Relaxed structures: Zn(0001) on TiC(110) (rock salt structure)

The metal film is strained to fit the substrate, and the learned potential PET-MAD placed it. DFT then relaxed the substrate's upper half and the film's two nearest planes, with the rest of the film rigid.

The interface (36 C, 36 Ti and 56 Zn atoms), relaxed in r2SCAN+rVV10:
128
Lattice="0 4.3209 0 -18.3319 0 0 0 0 28.2979" pbc="T T F"
C -15.278 2.162 5.5
C -12.222 2.162 5.5
C -9.167 2.162 5.5
C -6.112 2.162 5.5
C -3.056 2.162 5.5
C -0.001 2.162 5.5
Ti -15.276 0 5.62
Ti -12.22 0 5.62
Ti -9.165 0 5.62
Ti -6.11 0 5.62
Ti -3.055 0 5.62
Ti 0.001 0 5.62
C -16.804 0.001 6.951
C -13.749 0.001 6.951
C -10.693 0.001 6.951
C -7.638 0.001 6.951
C -4.583 0.001 6.951
C -1.527 0.001 6.951
Ti -16.805 2.16 6.975
Ti -13.749 2.16 6.975
Ti -10.694 2.16 6.975
Ti -7.638 2.16 6.975
Ti -4.583 2.16 6.975
Ti -1.528 2.16 6.975
Ti -15.277 0 8.559
Ti -12.221 0 8.559
Ti -9.166 0 8.559
Ti -6.111 0 8.559
Ti -3.055 0 8.559
Ti 0 0 8.559
C -15.277 2.16 8.559
C -12.221 2.16 8.559
C -9.166 2.16 8.559
C -6.111 2.16 8.559
C -3.055 2.16 8.559
C 0 2.16 8.559
C -16.81 0 10.028
C -13.751 0.001 10.028
C -10.694 0 10.032
C -7.636 0.001 10.028
C -4.577 0 10.028
C -1.528 0 10.037
Ti -16.804 2.161 10.008
Ti -13.744 2.16 10.013
Ti -10.694 2.16 10.017
Ti -7.643 2.16 10.013
Ti -4.583 2.161 10.008
Ti -1.528 2.159 10.025
Ti -15.266 0.001 11.582
Ti -6.121 0.001 11.582
C -15.269 2.162 11.628
C -12.221 2.16 11.647
C -9.166 2.16 11.647
C -6.118 2.162 11.628
Ti -12.215 4.32 11.599
Ti -9.172 4.32 11.599
Ti -3.051 4.32 11.604
Ti -0.005 4.32 11.604
C -3.046 2.159 11.657
C -0.01 2.159 11.657
C -16.82 0.011 13.04
C -10.694 0 13.038
C -4.567 0.011 13.04
Ti -16.788 2.163 12.985
Ti -13.748 2.159 13.005
Ti -10.694 2.158 13.012
Ti -7.639 2.16 13.006
Ti -4.599 2.163 12.985
C -13.751 0.001 13.069
C -7.636 0.001 13.069
Ti -1.528 2.155 13.053
C -1.528 4.288 13.155
Zn -15.461 0.001 14.456
Zn -5.927 0.001 14.457
Zn -18.292 4.316 14.479
Zn -3.096 4.315 14.479
Zn -13.126 4.311 14.993
Zn -10.694 4.31 15.03
Zn -8.261 4.311 14.993
Zn -17.459 2.217 15.707
Zn -14.799 2.156 15.687
Zn -12.028 2.152 15.728
Zn -9.361 2.152 15.728
Zn -6.591 2.156 15.688
Zn -3.931 2.218 15.707
Zn -1.528 1.51 15.94
Zn -17.418 0.037 17.207
Zn -3.974 0.037 17.209
Zn -14.748 4.315 17.29
Zn -6.643 4.315 17.291
Zn -12.047 0.007 17.504
Zn -9.344 0.007 17.504
Zn -16.016 2.15 18.053
Zn -13.404 2.165 18.078
Zn -10.695 2.174 18.1
Zn -7.987 2.165 18.078
Zn -5.376 2.151 18.054
Zn -2.849 2.234 18.139
Zn -0.211 2.234 18.139
Zn -1.53 0.046 18.17
Zn -17.243 1.581 20.382
Zn -14.624 1.581 20.382
Zn -12.006 1.581 20.382
Zn -9.387 1.581 20.382
Zn -6.768 1.581 20.382
Zn -4.149 1.581 20.382
Zn -1.53 1.581 20.382
Zn -15.934 3.741 20.382
Zn -13.315 3.741 20.382
Zn -10.696 3.741 20.382
Zn -8.077 3.741 20.382
Zn -5.458 3.741 20.382
Zn -2.84 3.741 20.382
Zn -0.221 3.741 20.382
Zn -17.243 0.141 22.752
Zn -14.624 0.141 22.752
Zn -12.005 0.141 22.752
Zn -9.387 0.141 22.752
Zn -6.768 0.141 22.752
Zn -4.149 0.141 22.752
Zn -1.53 0.141 22.752
Zn -15.934 2.301 22.752
Zn -13.315 2.301 22.752
Zn -10.696 2.301 22.752
Zn -8.077 2.301 22.752
Zn -5.458 2.301 22.752
Zn -2.84 2.301 22.752
Zn -0.221 2.301 22.752

The substrate's slab alone (36 C and 36 Ti atoms), relaxed in r2SCAN+rVV10:
72
Lattice="0 4.3209 0 -18.3319 0 0 0 0 28.2979" pbc="T T F"
C -15.278 2.162 5.5
C -12.222 2.162 5.5
C -9.167 2.162 5.5
C -6.112 2.162 5.5
C -3.056 2.162 5.5
C -0.001 2.162 5.5
Ti -15.276 0 5.62
Ti -12.22 0 5.62
Ti -9.165 0 5.62
Ti -6.11 0 5.62
Ti -3.055 0 5.62
Ti 0.001 0 5.62
C -16.804 0.001 6.951
C -13.749 0.001 6.951
C -10.693 0.001 6.951
C -7.638 0.001 6.951
C -4.583 0.001 6.951
C -1.527 0.001 6.951
Ti -16.805 2.16 6.975
Ti -13.749 2.16 6.975
Ti -10.694 2.16 6.975
Ti -7.638 2.16 6.975
Ti -4.583 2.16 6.975
Ti -1.528 2.16 6.975
Ti -15.277 0 8.559
Ti -12.221 0 8.559
Ti -9.166 0 8.559
Ti -6.111 0 8.559
Ti -3.055 0 8.559
Ti 0 0 8.559
C -15.277 2.16 8.559
C -12.221 2.16 8.559
C -9.166 2.16 8.559
C -6.111 2.16 8.559
C -3.055 2.16 8.559
C 0 2.16 8.559
C -16.804 0 10.028
C -13.748 0 10.028
C -10.693 0 10.028
C -7.638 0 10.028
C -4.583 0 10.028
C -1.527 0 10.028
Ti -16.804 2.16 10.002
Ti -13.749 2.16 10.002
Ti -10.693 2.16 10.002
Ti -7.638 2.16 10.002
Ti -4.583 2.16 10.002
Ti -1.527 2.16 10.002
Ti -15.276 0 11.624
Ti -12.221 0 11.624
Ti -9.166 0 11.624
Ti -6.111 0 11.624
Ti -3.055 0 11.624
Ti 0 0 11.624
C -15.276 2.16 11.638
C -12.221 2.16 11.638
C -9.166 2.16 11.638
C -6.11 2.16 11.638
C -3.055 2.16 11.638
C 0 2.16 11.638
Ti -16.804 2.16 12.957
Ti -13.749 2.16 12.957
Ti -10.693 2.16 12.957
Ti -7.638 2.16 12.957
Ti -4.583 2.16 12.957
Ti -1.527 2.16 12.957
C -16.804 0 13.08
C -13.748 0 13.08
C -10.693 0 13.08
C -7.638 0 13.08
C -4.583 0 13.08
C -1.527 0 13.08

The strained film alone (56 Zn atoms), relaxed in r2SCAN+rVV10:
56
Lattice="0 4.3209 0 -18.3319 0 0 0 0 28.2979" pbc="T T F"
Zn -17.165 1.538 15.266
Zn -14.546 1.538 15.266
Zn -11.928 1.538 15.266
Zn -9.309 1.538 15.266
Zn -6.69 1.538 15.266
Zn -4.071 1.538 15.266
Zn -1.452 1.538 15.266
Zn -15.856 3.698 15.266
Zn -13.237 3.698 15.266
Zn -10.618 3.698 15.266
Zn -7.999 3.698 15.266
Zn -5.381 3.698 15.266
Zn -2.762 3.698 15.266
Zn -0.143 3.698 15.266
Zn -17.164 0.07 17.714
Zn -14.545 0.07 17.714
Zn -11.926 0.07 17.714
Zn -9.307 0.07 17.714
Zn -6.688 0.07 17.714
Zn -4.069 0.07 17.714
Zn -1.451 0.07 17.714
Zn -15.854 2.23 17.714
Zn -13.235 2.23 17.714
Zn -10.617 2.23 17.714
Zn -7.998 2.23 17.714
Zn -5.379 2.23 17.714
Zn -2.76 2.23 17.714
Zn -0.141 2.23 17.714
Zn -17.162 1.522 20.094
Zn -14.543 1.522 20.094
Zn -11.924 1.522 20.094
Zn -9.305 1.522 20.094
Zn -6.686 1.522 20.094
Zn -4.068 1.522 20.094
Zn -1.449 1.522 20.094
Zn -15.852 3.682 20.094
Zn -13.234 3.682 20.094
Zn -10.615 3.682 20.094
Zn -7.996 3.682 20.094
Zn -5.377 3.682 20.094
Zn -2.758 3.682 20.094
Zn -0.139 3.682 20.094
Zn -17.162 0.082 22.464
Zn -14.543 0.082 22.464
Zn -11.924 0.082 22.464
Zn -9.305 0.082 22.464
Zn -6.686 0.082 22.464
Zn -4.068 0.082 22.464
Zn -1.449 0.082 22.464
Zn -15.852 2.242 22.464
Zn -13.233 2.242 22.464
Zn -10.615 2.242 22.464
Zn -7.996 2.242 22.464
Zn -5.377 2.242 22.464
Zn -2.758 2.242 22.464
Zn -0.139 2.242 22.464
